Relaxed surfaces of TaTe5 (Cmcm)

Miller indices refer to the conventional cell with roughly a = 3.8 Å, b = 15.1 Å, c = 14.1 Å. A slab's termination, or an adsorbate's site, needn't be the most stable one. Unless it was free, the lattice is the bulk crystal's, which may come from another functional.

A (153) slab (12 Ta and 60 Te atoms), relaxed in r2SCAN+D4:
72
Lattice="11.9847 0 0 -2.8645 15.5874 0 0 0 27.2343" pbc="T T F"
Te -1.35 7.439 7.452
Te 3.203 5.902 7.684
Te 3.428 8.61 7.756
Te 9.854 4.62 7.89
Te 2.78 12.44 8.06
Te 0.457 10.199 8.287
Te -0.778 13.528 8.258
Ta 1.129 7.424 8.61
Te 4.302 14.682 8.882
Te 8.7 2.12 9.319
Te 2.089 0.4 9.41
Te 0.288 4.815 9.372
Ta 1.611 14.478 9.441
Te 7.33 6.604 9.519
Te 6.386 3.681 9.817
Te 9.115 9.127 10.123
Ta 10.096 6.403 10.176
Te 8.1 12.587 10.175
Te -0.452 10.9 10.89
Te 5.457 0.889 11.125
Ta -1.353 13.638 11.09
Te 0.623 7.504 11.212
Te 8.089 14.997 11.405
Te 9.54 4 11.63
Te 4.25 5.504 11.661
Te 1.439 13.163 11.716
Te 3.248 2.474 11.985
Ta 7.074 5.344 12.084
Te 6.073 8.063 12.243
Te 5.115 11.469 12.292
Te 8.509 9.887 12.84
Te 9.523 6.501 12.971
Ta 7.697 12.641 13
Te -0.524 15.348 13.249
Te 1.205 4.475 13.633
Te -1.556 12.333 13.601
Te 5.104 13.853 13.565
Te 6.53 2.955 13.669
Te 0.173 1.461 13.985
Ta 3.937 4.168 14.234
Te 2.11 10.308 14.263
Te 3.125 6.922 14.394
Te 6.519 5.34 14.943
Te 5.561 8.745 14.991
Ta 4.559 11.465 15.15
Te 8.386 14.334 15.25
Te 10.194 3.645 15.518
Te 7.384 11.304 15.573
Te 2.094 12.809 15.604
Te 3.545 1.811 15.829
Te -0.974 9.305 16.022
Te 9.042 0.332 16.109
Ta 1.002 3.17 16.145
Te 0.101 5.908 16.344
Te 3.533 4.222 17.059
Te 2.519 7.681 17.112
Ta 1.538 10.405 17.059
Te 5.247 13.128 17.417
Te 4.304 10.205 17.715
Te 0.424 0.821 17.825
Ta 10.022 2.331 17.793
Te -0.639 11.994 17.862
Te 2.933 14.689 17.916
Te 7.331 2.126 18.352
Ta -1.481 9.384 18.624
Te -0.808 6.61 18.947
Te 0.427 3.281 18.976
Te 8.853 4.368 19.174
Te 1.78 12.189 19.345
Te 8.206 8.198 19.478
Te 8.43 10.907 19.55
Te 0.999 9.37 19.783

A (115) slab (10 Ta and 50 Te atoms), relaxed in r2SCAN+D4:
60
Lattice="7.4961 0 0 -2.6356 23.1452 0 0 0 25.6072" pbc="T T F"
Te 1.387 0.327 6.403
Te 1.235 20.162 6.836
Te -0.417 10.603 7.462
Te 5.031 19.728 7.881
Te 5.441 6.846 7.99
Te 5.492 14.974 8.069
Ta -0.518 21.778 8.115
Te -0.329 17.183 8.174
Te 2.887 5.901 8.321
Te 3.373 2.767 8.56
Ta 5.51 9.449 9.064
Te 2.8 8.977 9.593
Te 3.764 0.163 9.681
Te 1.113 19.938 9.703
Te 4.863 21.545 10.002
Te 3.953 16.951 10.138
Te 4.333 11.692 10.251
Ta -1.464 18.909 10.349
Te 5.069 3.936 10.626
Te -1.3 13.981 10.599
Ta 4.329 6.674 10.702
Te 1.628 2.789 11.102
Te -0.798 8.451 11.122
Te 1.807 5.808 11.711
Te 0.106 16.854 11.659
Te 4.049 18.587 12.415
Te 3.179 8.553 12.543
Te 2.894 14.141 12.551
Ta 5.032 15.922 12.566
Te -0.14 20.257 12.585
Ta 3.436 3.871 13.041
Te -1.523 22.681 13.022
Te 5.574 5.652 13.056
Te 5.289 11.24 13.064
Te 4.42 1.205 13.193
Te 0.866 2.939 13.948
Te -0.835 13.985 13.896
Te 1.771 11.342 14.485
Te -0.656 17.004 14.505
Ta 4.139 13.119 14.905
Te 2.272 5.812 15.009
Te 3.399 15.856 14.982
Ta 2.436 0.883 15.259
Te 4.135 8.101 15.356
Te 4.515 2.842 15.469
Te 0.969 21.393 15.605
Te 4.704 19.629 15.926
Te 4.72 23 15.904
Te 5.668 10.816 16.014
Ta 2.959 10.344 16.543
Te 5.095 17.026 17.047
Te 5.581 13.892 17.286
Te 1.301 2.609 17.433
Te 2.976 4.819 17.538
Ta -1.146 21.16 17.492
Te 3.027 12.947 17.617
Te 3.437 0.065 17.726
Te 1.389 9.19 18.145
Te 4.597 22.776 18.771
Te -0.415 19.466 19.204

A (115) slab (16 Ta and 80 Te atoms), relaxed in r2SCAN+D4:
96
Lattice="7.4961 0 0 -2.6356 23.1452 0 0 0 32.2889" pbc="T T F"
Te 1.348 0.204 6.14
Te 1.243 20.087 6.633
Te -0.397 10.593 7.338
Te 4.994 19.671 7.761
Te 5.316 6.903 7.942
Ta -0.509 21.692 7.86
Te -1.594 14.802 8.18
Te 2.716 6.1 8.319
Te 3.155 2.783 8.54
Te 0.058 16.988 8.661
Ta 5.456 9.535 8.934
Te 2.748 9.171 9.327
Te 3.778 0.148 9.398
Te 1.122 19.943 9.529
Te 4.912 21.494 9.826
Te 4.16 16.663 9.93
Te 4.198 11.629 10.162
Ta -1.496 18.849 10.282
Te 4.995 4.081 10.558
Ta 4.23 6.821 10.651
Te 1.52 2.946 10.888
Te -1.144 13.852 10.946
Te -0.905 8.496 11.038
Te 1.735 6.033 11.715
Te 0.06 17.019 11.812
Te 3.876 18.503 12.121
Te 2.865 13.949 12.431
Te -0.228 20.383 12.37
Te 3.001 8.675 12.518
Ta 5.009 15.872 12.536
Te 4.296 1.195 12.882
Ta 3.329 3.89 12.903
Te 5.523 5.658 12.949
Te -1.642 22.802 12.912
Te 5.147 11.018 13.348
Te 0.85 2.922 13.947
Te -0.963 13.966 13.954
Te 2.93 15.708 14.53
Te -1.084 17.223 14.662
Te 1.817 11.169 14.805
Te 2.243 5.781 14.87
Ta 3.953 13.067 14.971
Ta 2.483 0.86 15.11
Te 4.079 8.194 15.118
Te 4.661 2.696 15.183
Te 5.068 19.636 15.208
Te 0.97 21.326 15.26
Te 4.843 22.973 16.035
Te 5.569 11.133 16.254
Te 1.946 12.779 17.029
Te 0.891 8.264 17.106
Te 5.344 14.469 17.081
Te 1.473 2.766 17.171
Ta 3.069 10.1 17.178
Ta -1.036 21.038 17.318
Te 3.309 5.179 17.419
Te 1.099 22.936 17.484
Te 4 16.883 17.627
Te -0.014 18.397 17.759
Te 4.702 8.038 18.342
Te 3.879 20.14 18.335
Te -2.231 23.088 18.941
Te 0.029 5.302 19.34
Ta 2.223 7.07 19.386
Te 1.256 9.765 19.407
Te 4.559 11.303 19.376
Te 2.551 2.286 19.771
Ta 5.403 18.233 19.753
Te 3.144 13.722 19.919
Te 0.051 20.156 19.857
Te -0.96 15.602 20.168
Te 2.856 17.086 20.477
Te 3.817 4.928 20.574
Te 6.457 2.464 21.251
Te 4.06 20.254 21.343
Te 4.032 8.015 21.4
Ta 1.322 4.139 21.638
Te 0.557 6.879 21.731
Ta 4.412 15.256 22.007
Te -1.282 22.476 22.127
Te -1.243 17.443 22.359
Te 5.5 12.612 22.463
Te 1.795 14.163 22.76
Te 1.774 10.812 22.891
Te 2.804 1.789 22.961
Ta 0.096 1.426 23.355
Te 2.858 17.118 23.628
Te 2.397 8.177 23.749
Te 2.835 4.861 23.97
Te 4.511 19.304 24.108
Te 0.236 4.057 24.347
Ta 3.425 12.413 24.429
Te 5.419 14.434 24.528
Te 5.949 0.367 24.951
Te 1.673 14.019 25.656
Te 4.204 10.757 26.149

A (113) slab (8 Ta and 40 Te atoms), relaxed in r2SCAN+D4 with the first 16 atoms held:
48
Lattice="7.4961 0 0 2.9163 17.8225 0 0 0 26.4646" pbc="T T F"
Te 4.852 6.031 11.945
Ta 2.81 13.215 11.919
Ta 2.742 4.077 12.205
Te 8.195 11.261 12.179
Te 3.88 1.591 13.136
Te 0.418 0.007 13.235
Te 7.707 3.264 13.23
Te 1.39 6.295 13.511
Te 3.19 8.703 13.506
Te 4.369 11.734 13.787
Te 4.162 14.992 13.782
Te 8.195 13.407 13.881
Te 3.88 3.737 14.838
Ta 1.838 10.921 14.811
Ta 1.77 1.783 15.098
Te 7.223 8.967 15.071
Te 2.208 5.197 7.519
Te 9.969 17.303 7.538
Te 5.234 13.882 7.644
Te 3.81 11.461 7.771
Te 2.778 2.401 7.9
Te 5.641 7.636 8.259
Te 6.362 16.884 8.32
Ta 3.705 15.721 9.078
Te 9.401 13.523 9.211
Ta 3.741 6.471 9.441
Te 4.615 3.859 10.072
Te 2.343 8.671 10.168
Te 1.243 2.452 10.322
Te 4.207 10.999 10.543
Te 1.054 5.906 10.645
Te 5.119 17.469 10.758
Te 9.119 15.662 11.022
Te 5.368 14.291 11.223
Te 6.627 0.912 15.996
Te 5.909 17.166 16.032
Te 9.718 15.389 16.37
Te 2.411 6.237 16.804
Te 3.522 9.531 16.905
Te 0.719 3.949 16.958
Te 2.842 12.649 17.023
Te 7.787 11.357 17.094
Ta 8.547 8.616 17.359
Te 2.512 1.745 17.759
Ta 3.776 17.214 17.819
Te 6.406 0.992 18.806
Te 7.221 7.974 19.4
Te 4.446 15.785 19.764

A (133) slab (10 Ta and 50 Te atoms), relaxed in r2SCAN+D4:
60
Lattice="9.2379 0 0 -2.1387 16.6056 0 0 0 26.7459" pbc="T T F"
Te 0.76 5.144 5.777
Te 6.012 4.766 7.524
Te -0.387 14.205 7.525
Te 6.018 1.679 7.673
Ta -0.613 5.1 7.882
Te 1.386 10.288 8.001
Te -0.677 7.771 8.278
Te 8.778 2.347 8.526
Te 6.829 10.765 8.843
Te 3.342 15.694 8.827
Te 2.855 12.341 9.092
Ta -0.039 12.344 9.209
Te 3.857 3.223 10.146
Ta 6.686 3.303 10.053
Te 3.274 0.218 10.305
Te 6.602 12.99 10.399
Te 0.037 4.592 10.498
Te 5.534 5.905 10.612
Te 8.115 8.032 11.071
Te 6.743 0.722 11.232
Te 4.373 9.111 11.329
Te 1.046 13.695 11.417
Te 0.397 10.553 11.614
Ta 6.825 10.517 11.759
Ta 4.381 1.711 12.523
Te 1.525 1.572 12.617
Te -1.142 14.968 12.82
Te 6.862 3.021 12.9
Te 4.293 11.331 12.914
Te 3.24 4.264 13.31
Te 5.543 6.25 13.436
Te 1.92 7.493 13.846
Te 2.35 15.789 13.832
Te -1.452 12.152 13.926
Te 7.257 8.943 14.128
Ta 4.401 8.804 14.222
Ta -0.181 16.602 14.987
Te 6.247 16.567 15.132
Te 5.597 13.425 15.329
Te 4.409 1.403 15.417
Te 2.039 9.792 15.514
Te 0.667 2.483 15.675
Te 3.249 4.609 16.134
Te -0.493 5.922 16.248
Te 0.042 14.13 16.347
Te 5.509 10.296 16.441
Te 4.925 7.291 16.6
Ta 2.096 7.211 16.693
Ta 6.683 14.776 17.537
Te 3.788 14.778 17.654
Te 3.302 11.426 17.919
Te -0.185 16.355 17.903
Te 0.004 8.167 18.22
Te 0.222 2.744 18.468
Te 7.396 0.226 18.745
Ta 0.158 5.414 18.864
Te 2.764 8.835 19.073
Te 2.771 5.749 19.222
Te 7.031 12.914 19.221
Te 8.022 5.371 20.969

A (134) slab (10 Ta and 50 Te atoms), relaxed in r2SCAN+D4:
60
Lattice="9.2379 0 0 0.2277 18.4001 0 0 0 25.6033" pbc="T T F"
Te 3.591 18.205 6.896
Te 1.791 3.796 7.078
Te 2.155 11.435 7.471
Te 6.253 7.909 7.845
Te 9.093 0.136 8.021
Te 5.044 1.513 8.188
Te 6.578 11.034 8.182
Te 5.998 5.126 8.406
Ta 2.18 1.717 8.482
Te 8.974 8.215 8.511
Ta 9.256 11.009 8.747
Te 8.581 13.734 9.154
Te 8.825 2.175 9.78
Te 1.457 15.575 9.834
Te 3.425 5.965 10.204
Te 6.925 16.618 10.271
Ta 6.991 9.091 10.409
Te 4.148 9.192 10.53
Te 3.345 3.045 10.7
Te 2.955 18.22 10.771
Ta 9.383 17.943 10.851
Te 6.985 6.322 11.051
Te 0.302 10.31 11.249
Te 5.888 11.634 11.369
Te 8.056 13.561 12.041
Te 6.622 0.258 12.077
Te 1.141 3.827 12.493
Te 1.782 6.946 12.46
Ta 4.656 7.159 12.511
Te 4.451 14.828 12.461
Te 0.997 0.917 13.11
Te 7.153 8.317 13.142
Ta 6.949 15.986 13.092
Te 0.584 16.199 13.144
Te 4.754 4.486 13.527
Te 3.548 9.584 13.562
Te 5.716 11.51 14.234
Te 2.064 12.835 14.354
Te 4.62 16.822 14.552
Te 8.649 4.925 14.832
Ta 2.221 5.202 14.752
Te 8.031 1.7 14.903
Te 7.456 13.953 15.073
Ta 4.614 14.053 15.194
Te 4.679 6.526 15.332
Te 8.179 17.179 15.4
Te 2.551 2.57 15.823
Te 0.909 7.57 15.769
Te 3.023 9.411 16.449
Ta 2.349 12.136 16.856
Ta 9.197 3.027 17.121
Te 2.63 14.93 17.092
Te 5.606 18.018 17.197
Te 6.332 3.231 17.416
Te 5.026 12.11 17.422
Te 2.284 4.608 17.582
Te 5.351 15.235 17.758
Te 0.212 11.71 18.132
Te 0.348 0.948 18.526
Te 8.014 4.94 18.707

A (132) slab (8 Ta and 40 Te atoms), relaxed in r2SCAN+D4 with the first 15 atoms held:
48
Lattice="9.2379 0 0 4.7328 15.1946 0 0 0 25.8749" pbc="T T F"
Te 3.266 2.428 10.946
Te 13.522 14.046 11.511
Te 6.865 3.35 11.788
Te 7.882 14.969 12.354
Ta 4.364 4.429 12.747
Te 1.521 4.355 12.919
Te 6.865 5.867 12.868
Te 3.266 7.113 12.956
Te 5.516 9.102 13.096
Te 7.261 11.86 13.133
Te 11.155 10.348 13.184
Ta 4.419 11.787 13.305
Te 0.9 1.246 13.698
Te 11.155 12.865 14.264
Te 4.499 2.169 14.541
Te 4.543 0.612 5.782
Te 10.19 12.262 6.801
Te 8.621 10.108 7.515
Te 6.685 12.608 7.686
Ta 8.831 14.428 7.863
Te 5.416 3.876 8.108
Te 8.55 4.972 8.166
Te 1.577 0.021 8.733
Te 5.473 1.239 9.323
Te 5.887 8.182 9.582
Ta 6.744 5.591 10.038
Te 9.329 6.708 10.15
Te 3.852 5.792 10.276
Te 7.952 10.294 10.263
Te 4.292 11.516 10.45
Te 9.629 13.321 10.383
Ta 6.771 12.978 10.531
Te 5.379 13.842 15.171
Ta 2.02 3.279 15.457
Te 8.303 3.305 15.49
Te 4.498 4.687 15.61
Te 4.854 10.439 15.84
Ta 11.094 10.519 16.035
Te 10.058 5.953 16.093
Te 2.944 7.863 16.19
Te 8.759 11.866 16.733
Te 12.603 14.837 16.928
Te 8.976 9.169 17.045
Te 2.335 1.123 17.43
Ta 8.965 1.975 17.676
Te 1.699 3.983 18.117
Te 12.562 11.411 18.071
Te 7.359 2.363 19.574

A (152) slab (10 Ta and 50 Te atoms), relaxed in r2SCAN+D4 with the first 24 atoms held:
60
Lattice="11.9847 0 0 6.0801 14.7074 0 0 0 27.0599" pbc="T T F"
Te 17.111 13.153 11.835
Te 4.212 7.211 11.926
Te 5.468 2.483 12.104
Te 9.548 5.687 12.173
Te 6.166 9.814 12.172
Ta 7.011 7.044 12.429
Ta 7.662 14.395 12.439
Te 11.031 1.045 12.694
Te 8.508 11.625 12.695
Te 3.126 4.249 12.764
Te 10.461 14.229 12.941
Te 9.548 8.287 13.033
Te 14.071 12.427 14.027
Te 13.157 6.486 14.119
Te 2.428 1.758 14.296
Te 6.508 4.962 14.365
Te 15.11 9.089 14.365
Ta 3.971 6.319 14.621
Ta 16.607 13.67 14.631
Te 7.991 0.32 14.887
Te 5.468 10.9 14.887
Te 12.07 3.524 14.956
Te 7.421 13.504 15.133
Te 6.508 7.562 15.225
Te 9.324 0.599 7.124
Te 10.462 8.833 7.639
Te 11.359 14.353 7.727
Te 9.499 6.243 8.062
Te 4.925 2.436 8.166
Ta 7.412 1.272 8.608
Te 8.538 3.573 9.54
Te 8.103 13.907 9.63
Te 7.295 7.945 9.778
Te 9.29 10.582 9.942
Te 12.644 6.517 10.114
Te 11.613 12.28 10.066
Ta 4.513 0.407 10.304
Ta 10.227 7.863 10.299
Te 1.987 1.777 10.49
Te 6.234 4.996 10.553
Te 13.479 14.675 10.886
Te 12.656 9.079 11.03
Te 10.962 11.636 16.03
Te 10.139 6.039 16.174
Te 11.304 1.011 16.507
Te 3.567 4.23 16.57
Ta 13.025 5.6 16.756
Ta 13.391 12.852 16.761
Te 10.974 14.198 16.946
Te 12.005 8.434 16.994
Te 14.328 10.133 17.118
Te 16.323 12.77 17.282
Te 3.53 6.807 17.43
Te 9 2.434 17.52
Ta 10.127 4.735 18.452
Te 12.614 3.571 18.894
Te 14.12 14.471 18.998
Te 12.259 6.362 19.333
Te 13.156 11.882 19.421
Te 8.214 5.408 19.936

A (132) slab (8 Ta and 40 Te atoms), relaxed in r2SCAN+D4 with the first 16 atoms held:
48
Lattice="9.2379 0 0 4.7328 15.1946 0 0 0 26.1257" pbc="T T F"
Te 7.999 4.79 10.982
Te 4.284 1.214 11.548
Te 2.36 5.713 11.825
Te 7.882 2.136 12.39
Ta 9.096 6.791 12.784
Te 11.598 8.229 12.904
Te 6.254 6.717 12.956
Te 7.999 9.475 12.993
Te 10.249 11.464 13.133
Te 6.65 12.711 13.221
Te 11.994 14.223 13.17
Ta 9.152 14.149 13.342
Te 5.633 3.609 13.735
Te 1.917 0.033 14.301
Te 9.231 4.531 14.578
Te 5.516 0.955 15.143
Te 1.389 1.047 6.529
Te 11.218 9.247 7.496
Te 10.49 6.609 7.922
Te 11.659 14.773 7.917
Ta 9.035 1.388 8.441
Te 6.425 2.298 8.654
Te 4.83 6.963 9.224
Te 10.098 3.74 9.315
Te 12.597 12.598 9.95
Ta 11.672 8.062 10.064
Te 10.456 10.692 10.15
Te 8.684 7.846 10.199
Te 4.855 9.456 10.32
Te 8.982 13.903 10.475
Ta 6.734 0.103 10.645
Te 5.178 15.163 10.555
Ta 6.782 5.642 15.481
Te 3.832 5.777 15.571
Te 9.266 7.037 15.651
Te 4.155 11.484 15.806
Te 9.564 13.094 15.927
Te 7.792 10.248 15.976
Ta 6.576 12.878 16.061
Te 5.651 8.341 16.176
Te 3.418 2.005 16.81
Te 13.418 13.977 16.902
Te 7.091 3.447 17.471
Ta 4.48 4.357 17.685
Te 6.589 6.167 18.209
Te 7.758 14.331 18.204
Te 7.03 11.693 18.629
Te 2.888 4.698 19.597
